Relaxed surfaces of MgGa2GeN4 (I-42m)

Miller indices refer to the conventional cell with roughly a = 4.6 Å, c = 8.9 Å. A slab's termination, or an adsorbate's site, needn't be the most stable one. Unless it was free, the lattice is the bulk crystal's, which may come from another functional.

A (100) slab (10 Ga, 5 Ge, 5 Mg and 20 N atoms), relaxed in r2SCAN:
40
Lattice="4.5741 0 0 0 8.8146 0 0 0 25.9205" pbc="T T F"
N 0.404 3.954 7.425
N 4.17 4.86 7.425
Ge 2.287 0 8.28
Mg 2.287 4.407 8.35
Ga 4.319 2.018 8.391
Ga 0.255 6.796 8.391
N 1.2 1.167 9.407
N 3.374 7.647 9.407
N 3.447 3.292 9.64
N 1.127 5.522 9.64
Mg 0 0 10.646
Ga 2.241 2.206 10.691
Ge 0 4.407 10.665
Ga 2.333 6.609 10.691
N 1.041 3.303 11.745
N 3.533 5.512 11.745
N 3.341 1.102 11.889
N 1.233 7.712 11.889
Ge 2.287 0 12.96
Ga 0 2.193 12.96
Mg 2.287 4.407 12.96
Ga 0 6.621 12.96
N 1.233 1.102 14.031
N 3.341 7.712 14.031
N 3.533 3.303 14.175
N 1.041 5.512 14.175
Ga 2.333 2.206 15.23
Ga 2.241 6.609 15.23
Mg 0 0 15.275
Ge 0 4.407 15.256
N 1.127 3.292 16.28
N 3.447 5.522 16.28
N 3.374 1.167 16.514
N 1.2 7.647 16.514
Ga 0.255 2.018 17.529
Ga 4.319 6.796 17.529
Ge 2.287 0 17.641
Mg 2.287 4.407 17.571
N 4.17 3.954 18.496
N 0.404 4.86 18.496

A (321) slab (18 Ga, 9 Ge, 9 Mg and 36 N atoms), relaxed in r2SCAN with the first 29 atoms held:
72
Lattice="5.4668 0 0 1.3655 13.433 0 0 0 25.9798" pbc="T T F"
N 0.745 4.007 10.927
Ga 4.373 4.672 10.972
N 3.147 12.117 11.152
N 4.299 6.594 11.328
Ge 1.366 12.654 11.286
Ga 2.459 7.203 11.6
N 5.473 1.032 11.735
Mg 3.553 1.752 11.913
N 2.385 9.069 12.183
Ga 6.013 9.734 12.227
N 3.421 3.746 12.408
Ge 1.64 4.283 12.541
N 5.938 11.656 12.584
Ga 4.099 12.265 12.855
N 1.646 6.094 12.991
Mg 5.193 6.814 13.169
N 2.659 0.698 13.438
Ga 0.82 1.363 13.483
N 5.061 8.807 13.664
N 0.745 3.285 13.84
Ge 3.279 9.345 13.797
Ga 4.373 3.894 14.111
N 3.286 11.156 14.246
Mg 1.366 11.875 14.425
N 4.299 5.759 14.694
Ga 2.459 6.424 14.739
N 5.335 0.436 14.919
Ge 3.553 0.973 15.053
N 2.385 8.346 15.095
N 2.414 1.664 7.441
Ga 0.915 2.88 7.546
N 0.734 4.707 7.495
N 2.137 0.236 7.788
Ga 4.592 5.4 8.027
Mg 1.508 13.388 8.142
N 4.29 7.243 8.394
N 5.222 1.867 8.69
Ga 2.614 8.066 8.682
Ge 3.481 2.439 8.824
N 2.365 9.881 8.752
N 3.538 4.285 9.194
Mg 1.667 5.047 9.317
Ga 6.199 10.466 9.315
N 5.935 12.341 9.614
Ga 4.073 13.158 9.623
N 1.503 7.015 9.876
Ge 5.198 7.564 9.997
N 2.646 1.576 10.223
Ga 0.805 2.13 10.375
N 5.163 9.369 10.473
Mg 3.293 10.163 10.602
Ga 6.006 8.9 15.411
N 3.564 2.785 15.52
Mg 1.616 3.458 15.642
N 5.919 10.784 15.98
Ga 4.11 11.492 16.012
N 1.483 5.506 16.168
Ge 5.155 6.106 16.35
N 4.009 13.408 16.356
Ga 0.807 0.568 16.663
N 5.182 7.851 16.756
Mg 3.399 8.694 16.88
N 0.7 2.419 17.262
Ga 4.382 3.114 17.331
N 3.163 10.577 17.426
Ge 1.561 11.307 17.352
N 4.33 5.042 17.628
Ga 2.503 5.243 17.717
N 6.778 12.925 18.012
Mg 3.567 0.209 18.18
Ge 1.847 3.026 18.572
N 3.355 2.126 18.661
